Relaxed structures from a DFT study of cyclo[C(CH2CH3)CH2CH2CH2CH2CH2] adsorbed on Mo(321)

They can include metastable forms and reference structures, such as a clean host or a free molecule. Learned potentials proposed many of the starting structures, and made any amorphous part.

A slab (C8H15Mo66), relaxed in rev-vdW-DF2 with the first 30 atoms held:
89
Lattice="9.9571 0 0 -1.9914 11.1768 0 0 0 27.5" pbc="T T F"
Mo 0 0 6
Mo 7.966 1.863 6
Mo 5.974 3.726 6
Mo 3.983 5.588 6
Mo 1.991 7.451 6
Mo 0 9.314 6
Mo 2.987 0.532 6.841
Mo 0.996 2.395 6.841
Mo 8.961 4.258 6.841
Mo 6.97 6.121 6.841
Mo 4.978 7.983 6.841
Mo 2.987 9.846 6.841
Mo 5.974 1.065 7.683
Mo 3.983 2.927 7.683
Mo 1.991 4.79 7.683
Mo 0 6.653 7.683
Mo 7.966 8.516 7.683
Mo 5.974 10.379 7.683
Mo 8.961 1.597 8.525
Mo 6.97 3.46 8.525
Mo 4.978 5.322 8.525
Mo 2.987 7.185 8.525
Mo 0.996 9.048 8.525
Mo -0.996 10.911 8.525
Mo 3.983 0.266 9.366
Mo 1.991 2.129 9.366
Mo 0 3.992 9.366
Mo 7.966 5.854 9.366
Mo 5.974 7.717 9.366
Mo 3.983 9.58 9.366
Mo 6.992 0.794 10.217
Mo 5.001 2.66 10.218
Mo 3.011 4.518 10.219
Mo 1.013 6.374 10.222
Mo -0.979 8.237 10.219
Mo 6.99 10.11 10.215
Mo 0.04 1.301 11.067
Mo 8.007 3.172 11.07
Mo 6.02 5.038 11.075
Mo 4.021 6.892 11.064
Mo 2.027 8.752 11.062
Mo 0.034 10.613 11.068
Mo 3.022 1.843 11.901
Mo 1.031 3.707 11.914
Mo -0.969 5.583 11.91
Mo 6.985 7.449 11.873
Mo 5.003 9.302 11.895
Mo 3.017 11.164 11.901
Mo 7.987 0.514 12.77
Mo 6 2.383 12.767
Mo 4.014 4.245 12.78
Mo 2.005 6.097 12.767
Mo 0.006 7.944 12.778
Mo 7.978 9.812 12.771
Mo 0.971 1.067 13.483
Mo 8.939 2.953 13.46
Mo 6.974 4.848 13.478
Mo 4.966 6.688 13.474
Mo 2.95 8.543 13.465
Mo 0.963 10.389 13.475
Mo 3.967 1.558 14.228
Mo 1.988 3.392 14.216
Mo 5.924 9.036 14.199
Mo 3.934 10.896 14.228
Mo -0.025 5.309 14.347
Mo 7.984 7.141 14.336
H 1.396 6.157 15.629
H -0.71 4.199 16.098
H 7.375 7.785 16.083
H 0.974 7.763 16.15
C -0.732 6.416 16.275
C 0.764 6.715 16.408
H -0.556 9.326 16.356
H 7.79 4.878 16.812
C 8.883 5.016 16.804
C 8.28 7.5 16.796
C -1.088 8.852 17.194
H 1.504 4.191 17.362
H 8.059 9.536 17.49
H 7.677 7.084 17.623
C 1.4 6.316 17.748
H 2.49 6.471 17.684
H -0.396 8.75 18.042
C 1.069 4.875 18.12
C -0.443 4.678 18.162
H 9.255 3.643 18.437
H 1.024 6.992 18.537
H -0.881 5.337 18.935
H 1.528 4.606 19.085

A slab (C8H15Mo66), relaxed in rev-vdW-DF2 with the first 30 atoms held:
89
Lattice="9.9571 0 0 -1.9914 11.1768 0 0 0 27.5" pbc="T T F"
Mo 0 0 6
Mo 7.966 1.863 6
Mo 5.974 3.726 6
Mo 3.983 5.588 6
Mo 1.991 7.451 6
Mo 0 9.314 6
Mo 2.987 0.532 6.841
Mo 0.996 2.395 6.841
Mo 8.961 4.258 6.841
Mo 6.97 6.121 6.841
Mo 4.978 7.983 6.841
Mo 2.987 9.846 6.841
Mo 5.974 1.065 7.683
Mo 3.983 2.927 7.683
Mo 1.991 4.79 7.683
Mo 0 6.653 7.683
Mo 7.966 8.516 7.683
Mo 5.974 10.379 7.683
Mo 8.961 1.597 8.525
Mo 6.97 3.46 8.525
Mo 4.978 5.322 8.525
Mo 2.987 7.185 8.525
Mo 0.996 9.048 8.525
Mo -0.996 10.911 8.525
Mo 3.983 0.266 9.366
Mo 1.991 2.129 9.366
Mo 0 3.992 9.366
Mo 7.966 5.854 9.366
Mo 5.974 7.717 9.366
Mo 3.983 9.58 9.366
Mo 6.989 0.787 10.218
Mo 4.997 2.658 10.214
Mo 3.009 4.521 10.217
Mo 1.017 6.384 10.217
Mo -0.972 8.244 10.218
Mo 6.988 10.101 10.223
Mo 0.037 1.3 11.065
Mo 8 3.159 11.069
Mo 6.014 5.029 11.069
Mo 4.024 6.898 11.064
Mo 2.033 8.762 11.071
Mo 0.039 10.617 11.068
Mo 3.015 1.851 11.896
Mo 1.026 3.71 11.901
Mo -0.96 5.57 11.905
Mo 7.007 7.435 11.909
Mo 5.002 9.307 11.892
Mo 3.008 11.173 11.879
Mo 7.967 0.49 12.788
Mo 5.986 2.366 12.767
Mo 4.004 4.244 12.769
Mo 2.019 6.107 12.767
Mo 0.033 7.97 12.775
Mo 7.978 9.819 12.783
Mo 0.954 1.084 13.47
Mo 8.925 2.942 13.473
Mo 6.94 4.796 13.485
Mo 4.96 6.701 13.475
Mo 2.994 8.562 13.467
Mo 0.983 10.411 13.474
Mo 3.935 1.588 14.194
Mo 1.944 3.446 14.224
Mo -0.014 5.283 14.229
Mo 7.959 7.118 14.213
Mo 5.938 9.016 14.345
Mo 4.032 10.874 14.326
H 7.223 9.273 15.892
H 9.23 0.663 15.985
H 5.405 0.226 16.19
C 5.095 9.928 16.332
H 7.055 0.943 16.366
H 3.335 8.656 16.456
C 6.439 0.088 16.697
C 6.595 9.87 16.673
H 4.845 7.802 16.766
C 7.363 11.173 16.856
C 4.315 8.754 16.96
H -1.517 10.966 16.951
H 6.738 9.214 17.551
H 9.029 0.535 17.759
C 6.07 0.254 18.183
H 2.314 10.179 18.204
H 5.504 1.191 18.311
C 4.062 8.935 18.464
C 3.294 10.232 18.714
H 7.005 0.363 18.759
H 3.5 8.068 18.848
H 5.02 8.96 19.016
H 3.088 10.367 19.788

A slab (C8H15Mo66), relaxed in rev-vdW-DF2 with the first 30 atoms held:
89
Lattice="9.9571 0 0 -1.9914 11.1768 0 0 0 27.5" pbc="T T F"
Mo 0 0 6
Mo 7.966 1.863 6
Mo 5.974 3.726 6
Mo 3.983 5.588 6
Mo 1.991 7.451 6
Mo 0 9.314 6
Mo 2.987 0.532 6.841
Mo 0.996 2.395 6.841
Mo 8.961 4.258 6.841
Mo 6.97 6.121 6.841
Mo 4.978 7.983 6.841
Mo 2.987 9.846 6.841
Mo 5.974 1.065 7.683
Mo 3.983 2.927 7.683
Mo 1.991 4.79 7.683
Mo 0 6.653 7.683
Mo 7.966 8.516 7.683
Mo 5.974 10.379 7.683
Mo 8.961 1.597 8.525
Mo 6.97 3.46 8.525
Mo 4.978 5.322 8.525
Mo 2.987 7.185 8.525
Mo 0.996 9.048 8.525
Mo -0.996 10.911 8.525
Mo 3.983 0.266 9.366
Mo 1.991 2.129 9.366
Mo 0 3.992 9.366
Mo 7.966 5.854 9.366
Mo 5.974 7.717 9.366
Mo 3.983 9.58 9.366
Mo 6.99 0.797 10.214
Mo 5.001 2.657 10.217
Mo 3.009 4.522 10.217
Mo 1.02 6.382 10.219
Mo -0.979 8.238 10.224
Mo 6.987 10.099 10.219
Mo 0.034 1.298 11.07
Mo 8.007 3.165 11.066
Mo 6.017 5.033 11.069
Mo 4.028 6.9 11.074
Mo 2.03 8.755 11.066
Mo 0.035 10.616 11.063
Mo 3.016 1.848 11.902
Mo 1.032 3.706 11.901
Mo -0.959 5.574 11.913
Mo 6.998 7.445 11.91
Mo 4.995 9.313 11.875
Mo 3.014 11.166 11.895
Mo 7.981 0.503 12.77
Mo 5.995 2.376 12.769
Mo 4.008 4.244 12.768
Mo 2.022 6.107 12.779
Mo 0.014 7.961 12.774
Mo 7.966 9.802 12.787
Mo 0.961 1.075 13.478
Mo 8.937 2.934 13.482
Mo 6.947 4.811 13.456
Mo 4.976 6.701 13.467
Mo 2.975 8.553 13.472
Mo 0.958 10.406 13.466
Mo 3.935 1.58 14.228
Mo 1.979 3.423 14.227
Mo 0.001 5.266 14.214
Mo 3.937 10.903 14.199
Mo 7.931 7.17 14.348
Mo 6.001 9.013 14.33
H -0.694 8.229 15.702
H 7.482 5.964 16.02
H 5.685 9.919 16.071
H -1.377 9.745 16.243
C 7.114 8.144 16.295
C -1.409 8.667 16.471
H 5.937 6.367 16.751
C 6.987 6.693 16.759
H 4.275 7.867 16.795
C 6.07 9.118 16.844
H -0.264 6.306 17.346
C 4.809 8.539 17.483
H 6.562 9.822 17.54
H 4.117 9.353 17.746
C -0.78 8.346 17.832
H 0.26 8.713 17.845
C 7.667 6.37 18.1
C -0.842 6.85 18.122
H 7.607 5.285 18.283
H 5.051 7.984 18.401
H -1.325 8.899 18.622
H 7.106 6.867 18.912
H -0.369 6.615 19.089

A slab (C8H15Mo66), relaxed in rev-vdW-DF2 with the first 30 atoms held:
89
Lattice="9.9571 0 0 -1.9914 11.1768 0 0 0 27.5" pbc="T T F"
Mo 0 0 6
Mo 7.966 1.863 6
Mo 5.974 3.726 6
Mo 3.983 5.588 6
Mo 1.991 7.451 6
Mo 0 9.314 6
Mo 2.987 0.532 6.841
Mo 0.996 2.395 6.841
Mo 8.961 4.258 6.841
Mo 6.97 6.121 6.841
Mo 4.978 7.983 6.841
Mo 2.987 9.846 6.841
Mo 5.974 1.065 7.683
Mo 3.983 2.927 7.683
Mo 1.991 4.79 7.683
Mo 0 6.653 7.683
Mo 7.966 8.516 7.683
Mo 5.974 10.379 7.683
Mo 8.961 1.597 8.525
Mo 6.97 3.46 8.525
Mo 4.978 5.322 8.525
Mo 2.987 7.185 8.525
Mo 0.996 9.048 8.525
Mo -0.996 10.911 8.525
Mo 3.983 0.266 9.366
Mo 1.991 2.129 9.366
Mo 0 3.992 9.366
Mo 7.966 5.854 9.366
Mo 5.974 7.717 9.366
Mo 3.983 9.58 9.366
Mo 6.987 0.787 10.217
Mo 4.999 2.658 10.216
Mo 3.01 4.518 10.218
Mo 1.018 6.385 10.217
Mo -0.97 8.244 10.219
Mo 6.988 10.101 10.222
Mo 0.036 1.301 11.064
Mo 8.001 3.162 11.069
Mo 6.016 5.028 11.065
Mo 4.025 6.895 11.07
Mo 2.039 8.762 11.075
Mo 0.039 10.616 11.068
Mo 3.015 1.848 11.897
Mo 1.027 3.71 11.902
Mo -0.957 5.569 11.903
Mo 7.008 7.436 11.909
Mo 5.008 9.308 11.912
Mo 3.005 11.172 11.88
Mo 7.974 0.497 12.778
Mo 5.991 2.369 12.768
Mo 4.006 4.24 12.771
Mo 2.02 6.107 12.767
Mo 0.033 7.971 12.78
Mo 7.971 9.823 12.783
Mo 0.955 1.091 13.47
Mo 8.928 2.94 13.479
Mo 6.943 4.8 13.481
Mo 4.964 6.671 13.456
Mo 2.988 8.565 13.472
Mo 0.979 10.412 13.476
Mo 3.934 1.584 14.196
Mo 1.942 3.444 14.227
Mo -0.008 5.284 14.225
Mo 7.964 7.138 14.211
Mo 5.939 9.051 14.34
Mo 4.016 10.896 14.323
H 8.806 0.506 16.003
H 6.173 0.804 16.13
H 5.752 7.927 16.062
H 3.184 8.238 16.319
C 5.342 10.113 16.294
H 7.534 10.118 16.362
H 3.205 10.527 16.601
C 6.691 10.783 16.632
C 4.195 11.013 16.744
C 5.27 8.674 16.811
C 3.901 8.092 17.146
H 3.975 7.008 17.318
H 5.96 8.547 17.666
H 7.747 1.9 17.854
C 8.784 0.022 18.109
H 3.479 8.555 18.052
C 6.29 0.34 18.196
H 9.764 0.498 18.282
H 5.467 1.046 18.395
C 7.65 0.984 18.464
H 6.75 10.314 18.77
H 4.155 10.655 18.872
H 7.714 1.294 19.519

A slab (C8H15Mo66), relaxed in rev-vdW-DF2 with the first 30 atoms held:
89
Lattice="9.9571 0 0 -1.9914 11.1768 0 0 0 27.5" pbc="T T F"
Mo 0 0 6
Mo 7.966 1.863 6
Mo 5.974 3.726 6
Mo 3.983 5.588 6
Mo 1.991 7.451 6
Mo 0 9.314 6
Mo 2.987 0.532 6.841
Mo 0.996 2.395 6.841
Mo 8.961 4.258 6.841
Mo 6.97 6.121 6.841
Mo 4.978 7.983 6.841
Mo 2.987 9.846 6.841
Mo 5.974 1.065 7.683
Mo 3.983 2.927 7.683
Mo 1.991 4.79 7.683
Mo 0 6.653 7.683
Mo 7.966 8.516 7.683
Mo 5.974 10.379 7.683
Mo 8.961 1.597 8.525
Mo 6.97 3.46 8.525
Mo 4.978 5.322 8.525
Mo 2.987 7.185 8.525
Mo 0.996 9.048 8.525
Mo -0.996 10.911 8.525
Mo 3.983 0.266 9.366
Mo 1.991 2.129 9.366
Mo 0 3.992 9.366
Mo 7.966 5.854 9.366
Mo 5.974 7.717 9.366
Mo 3.983 9.58 9.366
Mo 6.99 0.797 10.214
Mo 5.001 2.657 10.217
Mo 3.009 4.523 10.217
Mo 1.021 6.382 10.219
Mo -0.979 8.238 10.224
Mo 6.987 10.1 10.219
Mo 0.035 1.299 11.07
Mo 8.007 3.166 11.066
Mo 6.017 5.033 11.069
Mo 4.029 6.901 11.075
Mo 2.031 8.755 11.065
Mo 0.035 10.616 11.063
Mo 3.017 1.849 11.902
Mo 1.032 3.706 11.901
Mo -0.959 5.574 11.913
Mo 6.998 7.445 11.91
Mo 4.996 9.313 11.874
Mo 3.014 11.166 11.895
Mo 7.981 0.505 12.769
Mo 5.996 2.377 12.769
Mo 4.009 4.245 12.768
Mo 2.023 6.107 12.779
Mo 0.015 7.961 12.772
Mo 7.966 9.804 12.786
Mo 0.962 1.076 13.478
Mo 8.937 2.935 13.482
Mo 6.948 4.813 13.457
Mo 4.978 6.702 13.469
Mo 2.977 8.553 13.473
Mo 0.959 10.407 13.465
Mo 3.935 1.581 14.228
Mo 1.98 3.424 14.227
Mo 0.001 5.266 14.215
Mo 3.938 10.903 14.198
Mo 7.935 7.173 14.349
Mo 6.007 9.018 14.329
H -0.671 8.214 15.674
H 7.47 5.983 16.038
H 5.733 9.962 16.055
H -1.325 9.745 16.207
C 7.14 8.17 16.292
C -1.373 8.67 16.447
H 5.94 6.418 16.781
C 6.995 6.726 16.775
H 4.305 7.947 16.84
C 6.119 9.17 16.837
H -0.258 6.298 17.335
C 4.86 8.622 17.507
H 6.632 9.88 17.511
C -0.73 8.353 17.802
H 0.316 8.699 17.795
H 4.186 9.452 17.767
C 7.684 6.409 18.112
C -0.816 6.862 18.111
H 7.605 5.328 18.312
H 5.108 8.079 18.431
H -1.253 8.925 18.592
H 7.142 6.928 18.924
H -0.336 6.629 19.074
